Relaxed structures from a DFT study of Cu on Mo's site at the 1/2⟨111⟩ 71° mixed dislocation in Mo (Im-3m)

They can include metastable forms and reference structures, such as a clean host or a free molecule. Learned potentials proposed many of the starting structures, and made any amorphous part.

The defect in the dipole's cell (CuMo608), relaxed in PBEsol with the first 417 atoms held:
609
Lattice="37.2058 0 -0.4518 1.2365 31.0146 0.4354 0 0 8.1315" pbc="T T T"
Mo 25.064 1.937 -0.149
Mo 32.927 1.933 -0.083
Mo 28.993 4.07 -0.117
Mo 36.82 4.25 -0.085
Mo 21.181 4.267 -0.144
Mo 25.13 6.333 -0.12
Mo 32.86 6.316 -0.112
Mo 17.371 6.608 -0.111
Mo 28.992 8.49 -0.117
Mo 36.648 8.634 -0.127
Mo 21.357 8.67 -0.1
Mo 32.789 10.741 -0.128
Mo 25.204 10.775 -0.101
Mo 21.506 13.174 -0.055
Mo 13.905 9.036 0.001
Mo 17.725 11.089 -0.047
Mo 14.124 13.567 0.037
Mo 17.855 15.637 0.018
Mo 10.41 11.468 0.111
Mo 10.399 15.875 0.106
Mo 6.924 9.01 0.228
Mo 6.688 13.537 0.182
Mo 22.271 30.952 0.219
Mo 3.434 6.584 0.337
Mo 3.089 11.046 0.273
Mo 3.693 2.279 0.429
Mo 7.634 4.643 0.438
Mo 38.205 30.953 0.424
Mo 7.77 0.3 0.521
Mo 15.705 0.194 0.643
Mo 11.747 2.535 0.604
Mo 19.779 2.158 0.719
Mo 15.888 4.507 0.737
Mo 11.963 6.821 0.708
Mo 27.685 1.873 0.775
Mo 35.569 2.031 0.842
Mo 31.592 4.093 0.797
Mo 23.794 4.17 0.767
Mo 27.705 6.286 0.785
Mo 35.445 6.386 0.794
Mo 19.969 6.503 0.786
Mo 31.546 8.502 0.784
Mo 23.896 8.584 0.795
Mo 16.336 8.886 0.841
Mo 27.727 10.72 0.792
Mo 35.31 10.815 0.764
Mo 20.198 10.967 0.831
Mo 23.987 13.062 0.827
Mo 16.582 13.432 0.902
Mo 20.321 15.509 0.894
Mo 5.072 28.987 0.946
Mo 9.275 9.206 1.041
Mo 12.848 11.391 0.952
Mo 9.16 13.642 1.036
Mo 12.898 15.846 0.98
Mo 16.654 17.957 0.961
Mo 9.136 18.08 1.014
Mo 20.443 20.052 0.958
Mo 5.331 20.204 1.024
Mo 12.914 20.298 0.997
Mo 16.745 22.435 0.993
Mo 9.094 22.517 1.004
Mo 20.672 24.516 1.003
Mo 5.196 24.632 0.994
Mo 12.935 24.733 1.003
Mo 16.847 26.849 1.021
Mo 9.049 26.926 0.991
Mo 12.955 29.146 1.013
Mo 5.542 11.198 1.137
Mo 5.418 15.718 1.07
Mo 20.862 28.861 1.069
Mo 24.936 30.825 1.146
Mo 6.079 6.699 1.244
Mo 1.978 8.735 1.219
Mo 1.771 13.242 1.159
Mo 2.253 4.361 1.279
Mo 2.436 0.066 1.365
Mo 6.379 2.417 1.367
Mo 10.411 0.344 1.469
Mo 10.405 4.759 1.465
Mo 18.37 0.067 1.57
Mo 22.428 2.039 1.639
Mo 14.434 2.425 1.569
Mo 30.302 1.872 1.702
Mo 26.396 4.1 1.68
Mo 34.199 4.157 1.712
Mo 18.549 4.379 1.656
Mo 30.28 6.28 1.691
Mo 22.553 6.41 1.687
Mo 14.726 6.717 1.691
Mo 26.442 8.519 1.693
Mo 34.1 8.553 1.686
Mo 18.83 8.77 1.719
Mo 30.258 10.707 1.687
Mo 22.694 10.862 1.719
Mo 15.277 11.234 1.798
Mo 19.039 13.299 1.776
Mo 19.135 17.845 1.843
Mo 11.562 9.219 1.891
Mo 11.65 13.653 1.893
Mo 7.902 15.827 1.942
Mo 15.384 15.757 1.855
Mo 11.649 18.09 1.903
Mo 15.437 20.244 1.889
Mo 7.852 20.278 1.916
Mo 19.283 22.349 1.888
Mo 11.648 22.529 1.905
Mo 7.78 24.703 1.9
Mo 15.511 24.686 1.909
Mo 19.46 26.752 1.932
Mo 11.648 26.949 1.905
Mo 7.714 29.086 1.871
Mo 15.577 29.082 1.937
Mo 7.973 11.368 1.982
Mo 4.231 13.387 2.03
Mo 0.83 6.478 2.149
Mo 4.482 8.855 2.097
Mo 0.609 10.919 2.105
Mo 1.02 2.149 2.216
Mo 4.919 4.491 2.198
Mo 8.834 6.815 2.218
Mo 5.109 0.192 2.293
Mo 9.07 2.532 2.331
Mo 13.05 0.301 2.416
Mo 17.114 2.289 2.507
Mo 13.177 4.653 2.495
Mo 25.064 1.937 2.562
Mo 32.927 1.933 2.628
Mo 28.993 4.07 2.593
Mo 36.82 4.25 2.625
Mo 21.181 4.267 2.567
Mo 25.13 6.333 2.59
Mo 32.86 6.316 2.599
Mo 17.371 6.608 2.6
Mo 28.992 8.49 2.594
Mo 36.648 8.634 2.584
Mo 21.357 8.67 2.61
Mo 32.789 10.741 2.583
Mo 25.204 10.775 2.61
Mo 13.905 9.036 2.712
Mo 17.725 11.089 2.663
Mo 21.506 13.174 2.656
Mo 14.124 13.567 2.748
Mo 17.855 15.637 2.729
Mo 2.414 28.87 2.735
Mo 10.41 11.467 2.822
Mo 10.399 15.875 2.816
Mo 6.629 18.014 2.839
Mo 14.158 18.044 2.789
Mo 17.947 20.157 2.78
Mo 10.383 20.311 2.812
Mo 6.541 22.465 2.813
Mo 14.199 22.5 2.805
Mo 18.088 24.609 2.811
Mo 10.36 24.739 2.807
Mo 6.441 26.862 2.786
Mo 14.244 26.919 2.819
Mo 10.339 29.147 2.796
Mo 6.924 9.01 2.939
Mo 6.688 13.537 2.893
Mo 18.212 28.98 2.86
Mo 22.271 30.952 2.93
Mo 3.434 6.584 3.047
Mo 3.089 11.046 2.983
Mo 3.693 2.279 3.139
Mo 7.634 4.643 3.148
Mo 38.205 30.953 3.135
Mo 7.77 0.3 3.232
Mo 11.747 2.535 3.315
Mo 15.705 0.194 3.353
Mo 19.779 2.158 3.43
Mo 15.888 4.507 3.448
Mo 11.963 6.821 3.419
Mo 27.685 1.873 3.485
Mo 31.592 4.093 3.508
Mo 23.794 4.17 3.477
Mo 27.705 6.286 3.495
Mo 35.445 6.386 3.505
Mo 19.969 6.503 3.497
Mo 31.546 8.502 3.495
Mo 23.896 8.584 3.505
Mo 27.727 10.72 3.502
Mo 35.31 10.815 3.475
Mo 20.198 10.967 3.542
Mo 23.987 13.062 3.537
Mo 35.569 2.031 3.553
Mo 16.336 8.886 3.552
Mo 16.582 13.432 3.612
Mo 20.321 15.509 3.605
Mo 12.848 11.391 3.662
Mo 9.16 13.642 3.746
Mo 12.898 15.846 3.691
Mo 16.654 17.957 3.672
Mo 9.136 18.08 3.725
Mo 20.443 20.052 3.668
Mo 5.331 20.204 3.735
Mo 12.914 20.298 3.707
Mo 16.745 22.435 3.704
Mo 9.094 22.517 3.714
Mo 20.672 24.516 3.713
Mo 5.196 24.632 3.704
Mo 12.935 24.733 3.714
Mo 16.847 26.849 3.732
Mo 9.049 26.926 3.701
Mo 5.072 28.987 3.657
Mo 12.955 29.146 3.724
Mo 9.274 9.205 3.752
Mo 5.542 11.198 3.848
Mo 5.418 15.718 3.78
Mo 20.862 28.861 3.78
Mo 1.978 8.735 3.929
Mo 1.771 13.242 3.869
Mo 24.936 30.825 3.857
Mo 2.253 4.361 3.99
Mo 6.079 6.699 3.954
Mo 2.436 0.066 4.075
Mo 6.379 2.417 4.078
Mo 10.411 0.344 4.179
Mo 10.405 4.759 4.176
Mo 18.37 0.067 4.28
Mo 22.428 2.039 4.349
Mo 14.434 2.425 4.279
Mo 30.302 1.872 4.413
Mo 26.396 4.1 4.39
Mo 34.199 4.157 4.423
Mo 18.549 4.379 4.367
Mo 30.28 6.28 4.402
Mo 22.553 6.41 4.398
Mo 14.726 6.717 4.402
Mo 26.442 8.519 4.404
Mo 34.1 8.553 4.396
Mo 18.83 8.77 4.429
Mo 30.258 10.707 4.397
Mo 22.694 10.862 4.429
Mo 15.277 11.234 4.509
Mo 19.039 13.299 4.487
Mo 11.562 9.219 4.602
Mo 11.65 13.653 4.603
Mo 15.384 15.757 4.565
Mo 19.135 17.845 4.553
Mo 11.649 18.09 4.613
Mo 15.437 20.244 4.6
Mo 7.852 20.278 4.627
Mo 19.283 22.349 4.599
Mo 11.648 22.529 4.616
Mo 7.78 24.703 4.61
Mo 15.511 24.686 4.619
Mo 19.46 26.752 4.642
Mo 11.648 26.949 4.616
Mo 7.714 29.086 4.581
Mo 15.577 29.082 4.647
Mo 7.973 11.368 4.693
Mo 4.231 13.387 4.741
Mo 7.902 15.827 4.653
Mo 4.482 8.855 4.808
Mo 0.609 10.919 4.816
Mo 1.02 2.149 4.926
Mo 4.919 4.491 4.909
Mo 0.83 6.478 4.86
Mo 8.834 6.815 4.928
Mo 5.109 0.192 5.004
Mo 9.07 2.532 5.041
Mo 13.05 0.301 5.126
Mo 17.114 2.289 5.218
Mo 13.177 4.653 5.205
Mo 25.064 1.937 5.272
Mo 32.927 1.933 5.338
Mo 28.993 4.07 5.304
Mo 36.82 4.25 5.336
Mo 21.181 4.267 5.277
Mo 25.13 6.333 5.301
Mo 32.86 6.316 5.309
Mo 17.371 6.608 5.31
Mo 28.992 8.49 5.304
Mo 36.648 8.634 5.294
Mo 21.357 8.67 5.321
Mo 32.788 10.741 5.293
Mo 25.204 10.775 5.32
Mo 13.905 9.036 5.422
Mo 17.725 11.089 5.374
Mo 21.506 13.174 5.366
Mo 17.855 15.637 5.439
Mo 2.414 28.87 5.445
Mo 10.41 11.467 5.532
Mo 14.124 13.567 5.459
Mo 10.399 15.875 5.527
Mo 14.158 18.044 5.5
Mo 17.947 20.157 5.49
Mo 10.383 20.311 5.522
Mo 6.541 22.465 5.524
Mo 14.199 22.5 5.516
Mo 18.088 24.609 5.522
Mo 10.36 24.739 5.518
Mo 6.441 26.862 5.497
Mo 14.244 26.919 5.529
Mo 10.339 29.147 5.507
Mo 6.924 9.01 5.649
Mo 6.688 13.537 5.603
Mo 6.629 18.014 5.55
Mo 18.212 28.98 5.57
Mo 22.271 30.952 5.64
Mo 3.089 11.046 5.694
Mo 3.693 2.279 5.85
Mo 3.434 6.584 5.758
Mo 38.205 30.953 5.845
Mo 7.77 0.3 5.942
Mo 7.634 4.642 5.859
Mo 11.747 2.535 6.025
Mo 15.705 0.194 6.064
Mo 19.779 2.158 6.14
Mo 11.963 6.821 6.129
Mo 27.685 1.873 6.196
Mo 31.592 4.093 6.218
Mo 23.794 4.17 6.188
Mo 15.888 4.507 6.158
Mo 27.705 6.286 6.206
Mo 35.445 6.386 6.215
Mo 19.969 6.503 6.207
Mo 31.546 8.502 6.205
Mo 23.896 8.584 6.216
Mo 27.727 10.72 6.213
Mo 35.31 10.815 6.185
Mo 23.987 13.062 6.248
Mo 35.569 2.031 6.263
Mo 16.336 8.886 6.262
Mo 20.198 10.967 6.252
Mo 16.582 13.432 6.323
Mo 20.321 15.509 6.315
Mo 12.848 11.39 6.373
Mo 12.898 15.846 6.401
Mo 16.654 17.957 6.382
Mo 9.136 18.08 6.435
Mo 20.443 20.052 6.379
Mo 5.331 20.204 6.445
Mo 12.914 20.298 6.418
Mo 16.745 22.435 6.415
Mo 9.094 22.517 6.425
Mo 20.672 24.516 6.424
Mo 5.196 24.632 6.415
Mo 12.935 24.733 6.424
Mo 16.847 26.849 6.442
Mo 9.049 26.926 6.412
Mo 5.072 28.987 6.367
Mo 12.955 29.146 6.434
Mo 9.274 9.206 6.463
Mo 9.16 13.642 6.457
Mo 5.418 15.718 6.491
Mo 20.862 28.861 6.49
Mo 1.978 8.735 6.64
Mo 5.542 11.198 6.558
Mo 1.771 13.242 6.58
Mo 24.936 30.826 6.567
Mo 2.253 4.361 6.7
Mo 6.079 6.699 6.665
Mo 2.436 0.066 6.786
Mo 6.379 2.417 6.789
Mo 10.411 0.344 6.89
Mo 10.405 4.758 6.887
Mo 18.37 0.067 6.991
Mo 14.434 2.425 6.99
Mo 30.302 1.872 7.124
Mo 22.428 2.039 7.06
Mo 26.396 4.1 7.101
Mo 34.199 4.157 7.134
Mo 18.549 4.379 7.078
Mo 30.28 6.28 7.113
Mo 22.553 6.41 7.109
Mo 14.726 6.717 7.113
Mo 26.442 8.519 7.115
Mo 34.1 8.553 7.107
Mo 18.83 8.77 7.14
Mo 30.258 10.707 7.108
Mo 22.694 10.862 7.14
Mo 15.277 11.234 7.22
Mo 19.039 13.299 7.198
Mo 11.562 9.219 7.313
Mo 11.65 13.653 7.314
Mo 15.384 15.757 7.276
Mo 19.135 17.845 7.264
Mo 11.649 18.09 7.324
Mo 15.437 20.244 7.311
Mo 7.852 20.278 7.338
Mo 19.283 22.349 7.31
Mo 11.648 22.529 7.327
Mo 7.78 24.703 7.321
Mo 15.511 24.686 7.33
Mo 11.648 26.949 7.327
Mo 7.714 29.086 7.292
Mo 7.973 11.368 7.404
Mo 7.902 15.827 7.364
Mo 19.46 26.752 7.353
Mo 15.577 29.082 7.358
Mo 4.482 8.855 7.519
Mo 0.609 10.919 7.527
Mo 4.231 13.387 7.452
Mo 1.02 2.149 7.637
Mo 4.919 4.491 7.62
Mo 0.83 6.478 7.571
Mo 8.834 6.815 7.639
Mo 5.109 0.192 7.715
Mo 13.05 0.301 7.837
Mo 9.07 2.532 7.752
Mo 17.114 2.289 7.929
Mo 13.177 4.653 7.916
Mo 14.158 18.044 8.211
Mo 17.947 20.157 8.201
Mo 10.383 20.311 8.233
Mo 6.541 22.465 8.235
Mo 14.199 22.5 8.227
Mo 18.088 24.609 8.233
Mo 10.36 24.739 8.229
Mo 6.441 26.862 8.208
Mo 14.244 26.919 8.24
Mo 2.414 28.87 8.156
Mo 10.339 29.147 8.218
Mo 6.629 18.014 8.261
Mo 18.212 28.98 8.281
Mo 36.504 13.108 -0.168
Mo 28.99 12.933 -0.113
Mo 32.738 15.193 -0.149
Mo 25.261 15.271 -0.064
Mo 28.996 17.378 -0.1
Mo 21.607 17.723 0.012
Mo 25.384 19.803 -0.005
Mo 21.817 22.248 0.07
Mo 25.901 24.306 0.087
Mo 22.09 26.64 0.131
Mo 2.95 15.58 0.201
Mo 26.202 28.599 0.215
Mo 30.208 26.251 0.303
Mo 30.232 30.673 0.314
Mo 34.248 28.584 0.414
Mo 34.526 24.297 0.551
Mo 35.222 15.3 0.722
Mo 35.105 19.812 0.669
Mo 31.503 12.941 0.776
Mo 27.745 15.184 0.812
Mo 31.483 17.374 0.76
Mo 27.818 19.659 0.836
Cu 31.425 21.75 0.807
Mo 24.069 17.597 0.889
Mo 24.324 22.138 0.947
Mo 1.455 22.285 1.029
Mo 24.745 26.517 1.046
Mo 1.172 26.655 0.963
Mo 1.666 17.776 1.087
Mo 28.609 24.214 1.053
Mo 28.889 28.482 1.174
Mo 32.966 26.328 1.33
Mo 32.869 30.712 1.263
Mo 36.939 28.732 1.357
Mo 37.553 19.972 1.525
Mo 37.196 24.432 1.458
Mo 37.693 15.435 1.591
Mo 33.956 17.475 1.62
Mo 33.74 22.003 1.604
Mo 26.482 12.978 1.711
Mo 34.011 13.004 1.661
Mo 30.241 15.149 1.686
Mo 30.242 19.554 1.685
Mo 22.789 15.386 1.772
Mo 26.53 17.471 1.754
Mo 22.926 19.935 1.836
Mo 26.778 22.001 1.793
Mo 3.993 22.385 1.918
Mo 23.268 24.41 1.897
Mo 3.818 26.768 1.876
Mo 4.138 17.908 1.961
Mo 27.445 26.378 1.994
Mo 23.524 28.733 1.99
Mo 27.591 30.719 2.081
Mo 31.71 24.102 2.209
Mo 31.563 28.473 2.155
Mo 35.527 30.819 2.202
Mo 35.698 26.512 2.298
Mo 36.16 22.158 2.418
Mo 36.503 13.11 2.542
Mo 36.412 17.627 2.478
Mo 32.67 19.662 2.505
Mo 28.99 12.932 2.598
Mo 32.739 15.194 2.563
Mo 25.26 15.27 2.647
Mo 28.998 17.374 2.614
Mo 29.167 21.828 2.551
Mo 21.607 17.723 2.723
Mo 25.385 19.801 2.704
Mo 21.817 22.249 2.78
Mo 25.905 24.306 2.801
Mo 2.6 24.542 2.806
Mo 22.09 26.64 2.841
Mo 2.952 15.58 2.912
Mo 2.828 20.1 2.85
Mo 26.204 28.597 2.927
Mo 30.215 26.252 3.005
Mo 30.23 30.672 3.024
Mo 34.247 28.583 3.122
Mo 34.534 24.309 3.261
Mo 35.223 15.297 3.434
Mo 35.105 19.809 3.376
Mo 31.504 12.941 3.487
Mo 27.743 15.18 3.523
Mo 31.484 17.376 3.473
Mo 27.815 19.649 3.549
Mo 31.414 21.792 3.474
Mo 24.07 17.596 3.6
Mo 24.32 22.137 3.659
Mo 1.455 22.284 3.742
Mo 1.173 26.654 3.674
Mo 1.665 17.776 3.798
Mo 28.659 24.195 3.758
Mo 24.746 26.517 3.758
Mo 28.891 28.483 3.886
Mo 32.968 26.342 4.031
Mo 32.868 30.713 3.973
Mo 36.939 28.732 4.067
Mo 37.552 19.973 4.234
Mo 37.193 24.431 4.169
Mo 37.694 15.435 4.301
Mo 33.95 17.486 4.323
Mo 33.721 21.986 4.317
Mo 26.483 12.98 4.422
Mo 34.01 13.003 4.371
Mo 30.24 15.15 4.395
Mo 30.249 19.564 4.399
Mo 22.789 15.386 4.482
Mo 26.53 17.467 4.465
Mo 22.925 19.934 4.547
Mo 26.782 22.002 4.493
Mo 3.989 22.385 4.628
Mo 23.269 24.412 4.607
Mo 3.818 26.768 4.585
Mo 4.138 17.908 4.671
Mo 27.458 26.368 4.702
Mo 23.524 28.732 4.7
Mo 27.591 30.72 4.791
Mo 31.749 24.203 4.937
Mo 31.563 28.48 4.867
Mo 35.527 30.819 4.914
Mo 35.7 26.512 5.011
Mo 36.145 22.157 5.135
Mo 36.409 17.626 5.19
Mo 32.676 19.643 5.241
Mo 28.991 12.931 5.309
Mo 36.502 13.109 5.253
Mo 32.741 15.193 5.274
Mo 29.001 17.386 5.328
Mo 29.128 21.803 5.295
Mo 25.259 15.27 5.358
Mo 21.608 17.724 5.434
Mo 25.384 19.804 5.415
Mo 21.818 22.248 5.492
Mo 25.91 24.303 5.511
Mo 2.6 24.542 5.518
Mo 2.951 15.581 5.623
Mo 2.827 20.099 5.563
Mo 22.091 26.64 5.552
Mo 26.204 28.598 5.635
Mo 30.221 26.259 5.725
Mo 30.231 30.672 5.736
Mo 34.247 28.583 5.833
Mo 34.531 24.305 5.973
Mo 35.223 15.296 6.142
Mo 35.106 19.809 6.086
Mo 31.503 12.942 6.196
Mo 27.745 15.184 6.232
Mo 31.479 17.379 6.182
Mo 31.383 21.831 6.232
Mo 24.069 17.597 6.309
Mo 27.815 19.656 6.268
Mo 24.326 22.139 6.366
Mo 1.172 26.654 6.384
Mo 1.665 17.775 6.507
Mo 1.455 22.285 6.45
Mo 28.676 24.196 6.466
Mo 24.748 26.516 6.467
Mo 28.889 28.485 6.594
Mo 32.871 30.713 6.684
Mo 32.982 26.349 6.757
Mo 36.939 28.732 6.779
Mo 37.552 19.971 6.945
Mo 37.19 24.431 6.881
Mo 37.692 15.435 7.013
Mo 33.955 17.475 7.039
Mo 26.482 12.979 7.133
Mo 34.012 13.003 7.083
Mo 30.24 15.15 7.107
Mo 30.257 19.584 7.129
Mo 33.696 21.978 7.051
Mo 22.788 15.386 7.193
Mo 26.527 17.469 7.176
Mo 26.781 22.002 7.215
Mo 22.926 19.935 7.257
Mo 3.992 22.385 7.339
Mo 23.267 24.411 7.319
Mo 3.818 26.769 7.297
Mo 4.139 17.907 7.383
Mo 27.452 26.376 7.408
Mo 23.524 28.733 7.41
Mo 27.591 30.719 7.502
Mo 31.565 28.472 7.578
Mo 35.527 30.819 7.624
Mo 31.677 24.145 7.659
Mo 35.7 26.51 7.723
Mo 36.157 22.157 7.837
Mo 36.411 17.628 7.899
Mo 32.686 19.638 7.945
Mo 29.14 21.86 8.024
Mo 2.6 24.542 8.227
Mo 2.827 20.101 8.272
